Relaxed crystal structures

Li4CdP2 (R3m), relaxed in r2SCAN+rVV10:
{"group": "R3m", "cell": {"a": 4.237, "c": 20.729}, "sites": [["P", "3a", 0, 0, 0], ["P", "3a", 0, 0, 0.5131], ["Cd", "3a", 0, 0, 0.1244], ["Li", "3a", 0, 0, 0.3859], ["Li", "3a", 0, 0, 0.6435], ["Li", "3a", 0, 0, 0.8768], ["Li", "3a", 0, 0, 0.2649]]}

Li4CdP2 (Pmm2), relaxed in r2SCAN+rVV10:
{"group": "Pmm2", "cell": {"a": 4.186, "b": 4.25, "c": 6.144}, "sites": [["Cd", "1a", 0, 0, 0], ["Li", "1d", 0.5, 0.5, 0.0064], ["Li", "1a", 0, 0, 0.4547], ["Li", "1d", 0.5, 0.5, 0.4531], ["P", "1b", 0, 0.5, 0.2434], ["P", "1c", 0.5, 0, 0.7225], ["Li", "1b", 0, 0.5, 0.7036]]}

Li4CdP2 (P-4m2), relaxed in r2SCAN+rVV10:
{"group": "P-4m2", "cell": {"a": 4.191, "c": 6.153}, "sites": [["Cd", "1a", 0, 0, 0], ["Li", "1c", 0.5, 0.5, 0.5], ["Li", "1d", 0, 0, 0.5], ["P", "2g", 0, 0.5, 0.2684], ["Li", "2g", 0, 0.5, 0.7482]]}

Li4CdP2 (R3m), relaxed in r2SCAN+rVV10:
{"group": "R3m", "cell": {"a": 4.257, "c": 21.469}, "sites": [["P", "3a", 0, 0, 0], ["P", "3a", 0, 0, 0.498], ["Cd", "3a", 0, 0, 0.1253], ["Li", "3a", 0, 0, 0.3464], ["Li", "3a", 0, 0, 0.6141], ["Li", "3a", 0, 0, 0.8792], ["Li", "3a", 0, 0, 0.7303]]}

Li4CdP2 (P3m1), relaxed in r2SCAN+rVV10:
{"group": "P3m1", "cell": {"a": 4.213, "c": 7.573}, "sites": [["P", "1a", 0, 0, 0], ["P", "1c", "2/3", "1/3", 0.4983], ["Cd", "1a", 0, 0, 0.3525], ["Li", "1a", 0, 0, 0.673], ["Li", "1b", "1/3", "2/3", 0.0044], ["Li", "1c", "2/3", "1/3", 0.1685], ["Li", "1c", "2/3", "1/3", 0.8321]]}

Cs4HgP2 (R-3m), relaxed in r2SCAN:
{"group": "R-3m", "cell": {"a": 6.218, "c": 28.384}, "sites": [["Cs", "6c", 0, 0, 0.2077], ["Cs", "6c", 0, 0, 0.3824], ["Hg", "3a", 0, 0, 0], ["P", "6c", 0, 0, 0.0844]]}

Li4CdAs2 (Pmm2), relaxed in r2SCAN+rVV10:
{"group": "Pmm2", "cell": {"a": 4.312, "b": 4.372, "c": 6.31}, "sites": [["Cd", "1a", 0, 0, 0], ["Li", "1d", 0.5, 0.5, 0.0088], ["Li", "1a", 0, 0, 0.4558], ["Li", "1d", 0.5, 0.5, 0.4561], ["As", "1b", 0, 0.5, 0.2458], ["As", "1c", 0.5, 0, 0.7223], ["Li", "1b", 0, 0.5, 0.7105]]}

Li4CdN2 (R3m), relaxed in r2SCAN+rVV10:
{"group": "R3m", "cell": {"a": 3.5, "c": 18.907}, "sites": [["N", "3a", 0, 0, 0], ["N", "3a", 0, 0, 0.5258], ["Cd", "3a", 0, 0, 0.1209], ["Li", "3a", 0, 0, 0.3692], ["Li", "3a", 0, 0, 0.6455], ["Li", "3a", 0, 0, 0.8797], ["Li", "3a", 0, 0, 0.255]]}
